Relaxed point defects in GaNaAsSbSr3Te2 (P21/c)

Each is one defect in a periodic cell, named by the atoms that it adds and removes. Nearby atoms may have rearranged, and its site needn't be the most stable one. Unless it was free, the lattice is the bulk crystal's, which may come from another functional.

One Te vacancy (As8Ga8Na8Sb8Sr24Te15), relaxed in r2SCAN+rVV10:
71
Lattice="1.367 9.3903 -7.8989 0 -18.7806 0 -16.7997 -9.3903 7.874" pbc="T T T"
Sb -1.017 -10.718 -5.099
Sb -1.006 -1.326 -5.087
As -0.871 -5.654 -4.701
As -0.875 3.737 -4.7
Te -5.032 -12.936 -4.286
Te -5.003 -8.148 -4.306
Te -5.023 -3.539 -4.311
Te -5.016 1.206 -4.316
Ga -0.298 -12.876 -3.535
Ga -0.284 -3.492 -3.537
Na -0.477 -8.218 -3.403
Na -0.449 1.178 -3.398
Sr -3.282 -15.255 -2.652
Sr -3.364 -10.48 -2.678
Sr -3.359 -1.089 -2.676
Sr -3.278 -5.853 -2.645
Sr -7.365 -12.936 -1.951
Sr -7.405 -8.226 -2.002
Sr -7.352 -3.539 -1.979
Sr -7.4 1.152 -1.999
Sr -11.48 -10.602 -1.303
Sr -11.392 -5.782 -1.312
Sr -11.47 -1.153 -1.334
Sr -11.342 -15.087 -1.24
Sb -1.701 -12.757 -1.15
Sb -1.698 -3.367 -1.15
As -1.559 -17.826 -0.757
As -1.568 -8.433 -0.755
Na -14.268 -12.916 -0.562
Ga -14.45 -17.572 -0.433
Te -5.71 -10.555 -0.353
Ga -14.459 -8.188 -0.434
Te -5.671 -15.324 -0.35
Te -5.68 -5.933 -0.347
Te -5.702 -1.162 -0.349
Te -9.735 -17.616 0.33
Te -9.741 -8.255 0.32
Te -9.76 -3.462 0.322
Ga -0.987 -10.595 0.419
Ga -0.982 -1.209 0.411
Na -1.166 -15.26 0.542
Na -1.171 -5.868 0.545
As -13.885 -10.347 0.741
As -13.873 -0.961 0.725
Sb -13.736 -15.423 1.129
Sb -13.738 -6.021 1.119
Sr -3.961 -17.628 1.305
Sr -4.032 -12.995 1.277
Sr -3.966 -8.242 1.308
Sr -4.048 -3.609 1.282
Sr -8.081 -15.233 1.938
Sr -8.065 -10.597 1.934
Sr -8.038 -19.944 1.977
Sr -8.088 -5.862 1.956
Sr -12.149 -12.911 2.561
Sr -12.162 -3.541 2.618
Sr -12.078 -17.699 2.656
Sr -12.08 -8.293 2.651
Na -14.952 -19.95 3.379
Na -14.942 -10.531 3.407
Ga -15.128 -15.302 3.517
Ga -15.131 -5.887 3.515
Te -10.421 -15.228 4.247
Te -10.441 -10.638 4.249
Te -10.448 -20.031 4.299
Te -10.422 -5.844 4.29
As -14.559 -22.505 4.681
As -14.54 -13.123 4.661
Sb -14.411 -17.468 5.089
Sb -14.376 -8.005 5.111
Na -15.629 -12.913 7.316
